Relaxed structures: I-42m Cu2CdSnS4(103) on I-42d CuGaSe2(103)

1 cell of Cu2CdSnS4(103) on 1 of CuGaSe2(103), with [010] along [010]; the film is strained by +0.9% and +0.6% in the plane and −0.7% along its normal. The learned potential PET-MAD placed the film on the substrate, for up to three pairs of terminations. DFT then relaxed up to 6 Å on each side of the interface, with the rest of the substrate held and the rest of the film rigid, and the same atoms of each slab alone.

The interface (8 Cd, 32 Cu, 16 Ga, 32 S, 32 Se and 8 Sn atoms), relaxed in r2SCAN+rVV10:
128
Lattice="5.5943 0 0 -2.7971 10.0444 0 0 0 61.44" pbc="T T F"
Se -1.743 9.321 6.589
Se -1.509 5.571 7.228
Cu 2.649 0.664 7.299
Cu -0.469 7.651 7.695
Ga -0.432 3.937 8.398
Se 4.246 1.71 8.496
Ga 2.873 9.735 8.7
Se 1.408 7.808 9.129
Cu 3.032 5.923 9.342
Se 1.428 4.074 9.9
Cu 2.714 2.082 10.333
Se 1.384 0.133 10.713
Ga 0.028 8.256 11.059
Se -1.431 6.341 11.439
Ga 0 4.428 11.844
Se 4.196 2.483 12.216
Cu 0 0.574 12.612
Se 1.42 8.691 12.997
Cu 2.797 6.765 13.381
Se 1.399 4.856 13.777
Ga 2.797 2.911 14.149
Se 1.377 0.984 14.534
Ga 0 9.101 14.918
Se -1.399 7.157 15.291
Cu 0 5.248 15.687
Se 4.217 3.321 16.071
Cu 0 1.394 16.455
Se 1.399 9.53 16.852
Ga 2.797 7.585 17.224
Se 1.377 5.658 17.608
Ga 2.797 3.731 17.993
Se 1.399 1.786 18.365
Cu 0 9.921 18.761
Se -1.377 7.995 19.146
Cu 0 6.068 19.53
Se 4.196 4.159 19.926
Ga 0 2.214 20.299
Se 4.174 0.287 20.683
Ga 2.797 8.405 21.067
Se 1.399 6.46 21.44
Cu 2.797 4.551 21.836
Se 1.42 2.624 22.22
Cu 2.797 0.697 22.605
Se -1.399 8.832 23.001
Ga 0 6.888 23.373
Se 4.174 4.961 23.757
Ga 0 3.034 24.142
Se 4.196 1.089 24.514
Cu 2.797 9.225 24.91
Se 1.428 7.293 25.288
Cu 2.794 5.362 25.68
Se 1.405 3.449 26.066
Ga 2.811 1.508 26.463
Se -1.411 9.626 26.816
Ga 0.012 7.717 27.202
Se -1.378 5.759 27.576
Cu -0.027 3.815 27.956
Se 4.231 1.891 28.385
Cu -2.752 10.018 28.769
Se 1.379 8.134 29.158
Ga 2.797 6.219 29.461
Se 1.474 4.209 29.792
Ga 2.789 2.178 30.327
Se 1.32 0.375 30.719
Cu -0.082 8.509 31.075
S -1.464 6.692 31.334
Cd -0.119 4.524 31.865
S 3.982 2.582 32.218
Cu -0.169 0.848 32.558
S 1.339 8.993 32.776
Sn 2.639 7.032 33.339
S 1.344 5.039 33.86
Cu 2.67 3.155 34.016
S 1.226 1.387 34.3
Cd -0.135 9.412 34.816
S -1.531 7.33 35.281
Cu -0.136 5.519 35.569
S 4.125 3.656 35.748
Sn -0.112 1.707 36.3
S 1.355 9.78 36.831
Cu 2.684 7.902 37.053
S 1.251 6.111 37.31
Cd 2.684 4.066 37.799
S 1.255 2.015 38.285
Cu 2.68 0.216 38.545
S -1.445 8.387 38.768
Sn -0.112 6.414 39.303
S 4.152 4.438 39.842
Cu -0.113 2.561 40.064
S 4.049 0.77 40.321
Cd 2.684 8.769 40.81
S 1.255 6.718 41.296
Cu 2.68 4.92 41.556
S 1.352 3.046 41.778
Sn 2.685 1.073 42.314
S -1.442 9.142 42.853
Cu -0.113 7.264 43.075
S 4.049 5.473 43.331
Cd -0.113 3.428 43.821
S 4.052 1.377 44.306
Cu 2.68 9.623 44.566
S 1.352 7.749 44.789
Sn 2.685 5.776 45.324
S 1.355 3.8 45.863
Cu 2.684 1.923 46.085
S 1.251 0.132 46.342
Cd -0.113 8.131 46.832
S -1.542 6.08 47.317
Cu -0.117 4.282 47.577
S 4.149 2.408 47.8
Sn -0.112 0.434 48.335
S 1.355 8.503 48.874
Cu 2.684 6.626 49.096
S 1.251 4.835 49.353
Cd 2.697 2.818 49.841
S 1.293 0.742 50.309
Cu -0.108 8.965 50.62
S -1.468 7.123 50.825
Sn -0.095 5.183 51.361
S 4.229 3.147 51.836
Cu 0.068 1.306 52.181
S 1.358 9.574 52.322
Cu 2.381 3.48 53.001
Cd 2.647 7.388 52.954
S 1.235 5.373 53.346
Sn -0.531 9.807 53.785
S 1.276 1.872 54.043
S -1.379 7.941 54.851

The strained slab of I-42m Cu2CdSnS4(103) alone (8 Cd, 16 Cu, 32 S and 8 Sn atoms), relaxed in r2SCAN+rVV10:
64
Lattice="5.5943 0 0 -2.7971 10.0444 0 0 0 38.4" pbc="T T F"
S -1.535 6.672 7.437
S 3.748 2.563 7.98
Cu -0.046 8.04 8.101
Cd -0.492 4.513 8.398
S 1.545 9.19 8.924
Cu 5.149 1.382 9.112
Sn 2.671 7.046 9.406
S 1.426 5.006 9.949
Cu 2.895 3.138 9.995
S 1.317 1.432 10.436
Cd -0.122 9.364 10.913
S -1.537 7.31 11.404
Cu -0.081 5.522 11.625
S 4.145 3.667 11.877
Sn -0.102 1.706 12.409
S 1.355 9.78 12.947
Cu 2.684 7.902 13.169
S 1.251 6.111 13.426
Cd 2.684 4.066 13.916
S 1.255 2.015 14.401
Cu 2.68 0.216 14.661
S -1.445 8.387 14.884
Sn -0.112 6.414 15.419
S 4.152 4.438 15.958
Cu -0.113 2.561 16.18
S 4.049 0.77 16.437
Cd 2.684 8.769 16.926
S 1.255 6.718 17.412
Cu 2.68 4.92 17.672
S 1.352 3.046 17.895
Sn 2.685 1.073 18.43
S -1.442 9.142 18.969
Cu -0.113 7.264 19.191
S 4.049 5.473 19.448
Cd -0.113 3.428 19.937
S 4.052 1.377 20.423
Cu 2.68 9.623 20.683
S 1.352 7.749 20.905
Sn 2.685 5.776 21.441
S 1.355 3.8 21.98
Cu 2.684 1.923 22.201
S 1.251 0.132 22.458
Cd -0.113 8.131 22.948
S -1.542 6.08 23.433
Cu -0.117 4.282 23.693
S 4.149 2.408 23.916
Sn -0.112 0.434 24.451
S 1.355 8.503 24.99
Cu 2.684 6.626 25.212
S 1.251 4.835 25.469
Cd 2.697 2.818 25.957
S 1.293 0.742 26.425
Cu -0.108 8.965 26.736
S -1.468 7.123 26.942
Sn -0.095 5.183 27.477
S 4.229 3.147 27.952
Cu 0.068 1.306 28.297
S 1.358 9.574 28.438
Cu 2.381 3.48 29.117
Cd 2.647 7.388 29.07
S 1.235 5.373 29.462
Sn -0.531 9.807 29.901
S 1.276 1.872 30.159
S -1.379 7.941 30.968

The interface (8 Cd, 32 Cu, 16 Ga, 32 S, 32 Se and 8 Sn atoms), relaxed in r2SCAN+rVV10:
128
Lattice="5.5943 0 0 -2.7971 10.0444 0 0 0 61.44" pbc="T T F"
Se 4.053 0.865 6.603
Se 1.378 7.05 7.447
Ga 2.309 9.265 7.694
Se 1.384 3.21 8.356
Ga 2.435 5.297 8.611
Cu 2.961 1.285 8.658
Se -1.388 9.44 9.171
Cu 0.094 7.519 9.442
Se -1.287 5.599 10.017
Ga 0.019 3.526 10.311
Se 4.153 1.66 10.726
Ga 2.824 9.808 11.116
Se 1.391 7.875 11.462
Cu 2.785 5.951 11.851
Se 1.42 4.018 12.263
Cu 2.797 2.091 12.648
Se 1.399 0.182 13.044
Ga 0 8.282 13.416
Se -1.42 6.355 13.801
Ga 0 4.428 14.185
Se 4.196 2.483 14.557
Cu 0 0.574 14.954
Se 1.42 8.691 15.338
Cu 2.797 6.765 15.722
Se 1.399 4.856 16.118
Ga 2.797 2.911 16.491
Se 1.377 0.984 16.875
Ga 0 9.101 17.259
Se -1.399 7.157 17.632
Cu 0 5.248 18.028
Se 4.217 3.321 18.412
Cu 0 1.394 18.797
Se 1.399 9.53 19.193
Ga 2.797 7.585 19.565
Se 1.377 5.658 19.95
Ga 2.797 3.731 20.334
Se 1.399 1.786 20.706
Cu 0 9.921 21.103
Se -1.377 7.995 21.487
Cu 0 6.068 21.871
Se 4.196 4.159 22.267
Ga 0 2.214 22.64
Se 4.174 0.287 23.024
Ga 2.797 8.405 23.409
Se 1.399 6.46 23.781
Cu 2.797 4.551 24.177
Se 1.42 2.624 24.561
Cu 2.797 0.697 24.946
Se -1.399 8.832 25.342
Ga -0.003 6.887 25.706
Se 4.186 4.952 26.082
Ga 0.01 3.02 26.497
Se 4.193 1.085 26.844
Cu 2.815 9.243 27.259
Se 1.44 7.303 27.623
Cu 2.793 5.351 27.987
Se 1.405 3.451 28.428
Ga 2.864 1.539 28.83
Se -1.435 9.669 29.195
Ga -0.018 7.761 29.493
Se -1.314 5.711 29.837
Cu 0.052 3.747 30.409
Se 4.131 1.944 30.774
Cu 5.489 0.006 31.116
S 1.395 8.181 31.328
Sn 2.687 6.075 31.847
S 1.241 4.19 32.271
Cu 2.616 2.407 32.6
S 1.264 0.574 32.858
Cd -0.168 8.568 33.375
S -1.564 6.505 33.83
Cu -0.113 4.708 34.043
S 4.117 2.863 34.304
Sn -0.134 0.9 34.828
S 1.346 8.953 35.361
Cu 2.67 7.079 35.598
S 1.236 5.293 35.83
Cd 2.662 3.251 36.343
S 1.241 1.197 36.819
Cu -0.126 9.461 37.071
S -1.454 7.588 37.294
Sn -0.121 5.614 37.829
S 4.144 3.639 38.368
Cu -0.122 1.761 38.59
S 1.243 10.014 38.846
Cd 2.675 7.969 39.336
S 1.246 5.919 39.822
Cu 2.671 4.12 40.082
S 1.343 2.246 40.304
Sn 2.676 0.273 40.84
S -1.451 8.342 41.379
Cu -0.122 6.464 41.6
S 4.04 4.673 41.857
Cd -0.122 2.628 42.347
S 4.043 0.578 42.832
Cu 2.671 8.823 43.092
S 1.343 6.949 43.315
Sn 2.676 4.976 43.85
S 1.347 3.001 44.389
Cu 2.676 1.123 44.611
S -1.554 9.376 44.868
Cd -0.122 7.331 45.358
S 4.043 5.281 45.843
Cu -0.126 3.482 46.103
S 4.14 1.608 46.326
Sn 2.676 9.679 46.861
S 1.347 7.704 47.4
Cu 2.676 5.826 47.622
S 1.243 4.035 47.879
Cd 2.675 1.99 48.368
S -1.551 9.984 48.854
Cu -0.126 8.185 49.114
S -1.454 6.311 49.337
Sn -0.111 4.35 49.871
S 4.139 2.39 50.401
Cu -0.089 0.538 50.657
S 1.258 8.794 50.862
Cd 2.65 6.736 51.364
S 1.304 4.625 51.839
S 1.412 1.042 52.333
Cu 2.88 2.915 52.285
Sn -0.12 9.056 52.87
Cu -0.457 4.684 53.18
S -1.261 6.928 53.334
Cd 5.094 1.547 53.891
Cu 2.733 8.068 54.158
S 3.732 3.498 54.293
S 1.249 9.428 54.847

The strained slab of I-42m Cu2CdSnS4(103) alone (8 Cd, 16 Cu, 32 S and 8 Sn atoms), relaxed in r2SCAN+rVV10:
64
Lattice="5.5943 0 0 -2.7971 10.0444 0 0 0 38.4" pbc="T T F"
S 1.415 8.157 7.461
S 1.282 4.159 8.234
Sn 2.228 6.285 8.545
S 1.215 0.679 8.914
Cu 2.385 2.555 9.281
Cd -0.176 8.714 9.327
S -1.437 6.508 9.951
Cu 0.073 4.728 10.083
S 4.217 2.91 10.458
Sn -0.102 0.866 10.916
S 1.319 8.969 11.445
Cu 2.705 7.127 11.642
S 1.291 5.309 11.975
Cd 2.678 3.223 12.462
S 1.236 1.195 12.933
Cu -0.12 9.473 13.186
S -1.448 7.6 13.409
Sn -0.115 5.626 13.944
S 4.149 3.651 14.483
Cu -0.116 1.773 14.705
S 1.248 10.027 14.961
Cd 2.681 7.981 15.451
S 1.252 5.931 15.937
Cu 2.677 4.132 16.197
S 1.349 2.259 16.419
Sn 2.682 0.285 16.954
S -1.445 8.354 17.494
Cu -0.116 6.476 17.715
S 4.045 4.685 17.972
Cd -0.116 2.64 18.462
S 4.049 0.59 18.947
Cu 2.677 8.835 19.207
S 1.349 6.962 19.43
Sn 2.682 4.988 19.965
S 1.352 3.013 20.504
Cu 2.681 1.135 20.726
S -1.549 9.388 20.983
Cd -0.116 7.343 21.473
S 4.049 5.293 21.958
Cu -0.12 3.494 22.218
S 4.146 1.62 22.441
Sn 2.682 9.691 22.976
S 1.352 7.716 23.515
Cu 2.681 5.838 23.737
S 1.248 4.047 23.994
Cd 2.681 2.002 24.483
S -1.545 9.996 24.969
Cu -0.12 8.197 25.229
S -1.448 6.323 25.452
Sn -0.105 4.362 25.986
S 4.144 2.402 26.516
Cu -0.084 0.55 26.771
S 1.263 8.806 26.977
Cd 2.656 6.748 27.479
S 1.31 4.637 27.953
S 1.418 1.055 28.448
Cu 2.885 2.927 28.4
Sn -0.115 9.068 28.985
Cu -0.451 4.696 29.295
S -1.256 6.94 29.449
Cd 5.099 1.56 30.005
Cu 2.739 8.081 30.273
S 3.738 3.51 30.408
S 1.254 9.44 30.962

The interface (8 Cd, 32 Cu, 16 Ga, 32 S, 32 Se and 8 Sn atoms), relaxed in r2SCAN+rVV10:
128
Lattice="5.5943 0 0 -2.7971 10.0444 0 0 0 61.44" pbc="T T F"
Se -1.743 9.321 6.639
Cu 2.649 0.664 7.35
Se -1.509 5.571 7.278
Cu -0.469 7.651 7.746
Ga -0.432 3.937 8.448
Se 4.246 1.71 8.546
Ga 2.873 9.735 8.75
Se 1.408 7.808 9.18
Cu 3.032 5.923 9.393
Se 1.428 4.074 9.951
Cu 2.714 2.082 10.384
Se 1.384 0.133 10.763
Ga 0.028 8.256 11.109
Se -1.431 6.341 11.49
Ga 0 4.428 11.894
Se 4.196 2.483 12.267
Cu 0 0.574 12.663
Se 1.42 8.691 13.047
Cu 2.797 6.765 13.431
Se 1.399 4.856 13.828
Ga 2.797 2.911 14.2
Se 1.377 0.984 14.584
Ga 0 9.101 14.969
Se -1.399 7.157 15.341
Cu 0 5.248 15.737
Se 4.217 3.321 16.122
Cu 0 1.394 16.506
Se 1.399 9.53 16.902
Ga 2.797 7.585 17.274
Se 1.377 5.658 17.659
Ga 2.797 3.731 18.043
Se 1.399 1.786 18.416
Cu 0 9.921 18.812
Se -1.377 7.995 19.196
Cu 0 6.068 19.581
Se 4.196 4.159 19.977
Ga 0 2.214 20.349
Se 4.174 0.287 20.733
Ga 2.797 8.405 21.118
Se 1.399 6.46 21.49
Cu 2.797 4.551 21.886
Se 1.42 2.624 22.271
Cu 2.797 0.697 22.655
Se -1.399 8.832 23.051
Ga 0 6.888 23.424
Se 4.174 4.961 23.808
Ga 0 3.034 24.192
Se 4.196 1.089 24.565
Cu 2.797 9.225 24.961
Se 1.417 7.305 25.342
Cu 2.774 5.374 25.706
Se 1.409 3.45 26.117
Ga 2.798 1.492 26.508
Se -1.417 9.617 26.879
Ga 0.056 7.738 27.301
Se -1.378 5.77 27.577
Cu -0.049 3.824 27.983
Se 4.224 1.895 28.427
Cu -2.762 9.989 28.849
Se 1.344 8.145 29.299
Ga 2.835 6.315 29.455
Se 1.478 4.215 29.796
Ga 2.757 2.079 30.35
Se 1.34 0.311 30.778
S -1.432 6.69 31.314
Sn -0.152 4.663 31.795
S 4.055 2.689 32.238
Cu -0.128 0.879 32.6
S 1.259 9.141 32.802
Cd 2.592 7.124 33.359
S 1.208 4.999 33.764
Cu 2.666 3.22 34.013
S 1.331 1.378 34.319
Sn -0.106 9.44 34.745
S -1.445 7.469 35.319
Cu -0.126 5.593 35.561
S 4.036 3.802 35.778
Cd -0.159 1.736 36.325
S 1.222 9.738 36.776
Cu 2.67 7.971 37.024
S 1.342 6.097 37.247
Sn 2.675 4.124 37.782
S 1.345 2.148 38.321
Cu 2.674 0.271 38.543
S -1.556 8.524 38.8
Cd -0.123 6.479 39.29
S 4.042 4.428 39.775
Cu -0.127 2.63 40.035
S 4.139 0.756 40.258
Sn 2.675 8.827 40.793
S 1.345 6.851 41.332
Cu 2.674 4.974 41.554
S 1.241 3.183 41.811
Cd 2.674 1.137 42.3
S -1.552 9.131 42.786
Cu -0.127 7.333 43.046
S -1.456 5.459 43.269
Sn -0.122 3.486 43.804
S 4.142 1.51 44.343
Cu 2.674 9.677 44.565
S 1.241 7.886 44.822
Cd 2.674 5.841 45.311
S 1.245 3.79 45.797
Cu 2.67 1.991 46.057
S 1.342 0.118 46.279
Sn -0.122 8.189 46.815
S -1.452 6.213 47.354
Cu -0.123 4.335 47.576
S 4.038 2.544 47.833
Cd -0.123 0.499 48.322
S 1.245 8.493 48.808
Cu 2.67 6.694 49.068
S 1.342 4.821 49.29
Sn 2.685 2.859 49.824
S 1.34 0.899 50.354
Cu -0.091 9.092 50.61
S -1.541 7.303 50.816
Cd -0.148 5.245 51.318
S 4.1 3.134 51.792
Cu 0.081 1.424 52.239
S 1.411 9.596 52.287
Sn 2.675 7.566 52.824
Cu 2.339 3.193 53.134
S 1.534 5.437 53.288
Cd 2.295 0.057 53.844
Cu -0.066 6.578 54.112
S 0.933 2.007 54.247
S -1.55 7.937 54.801
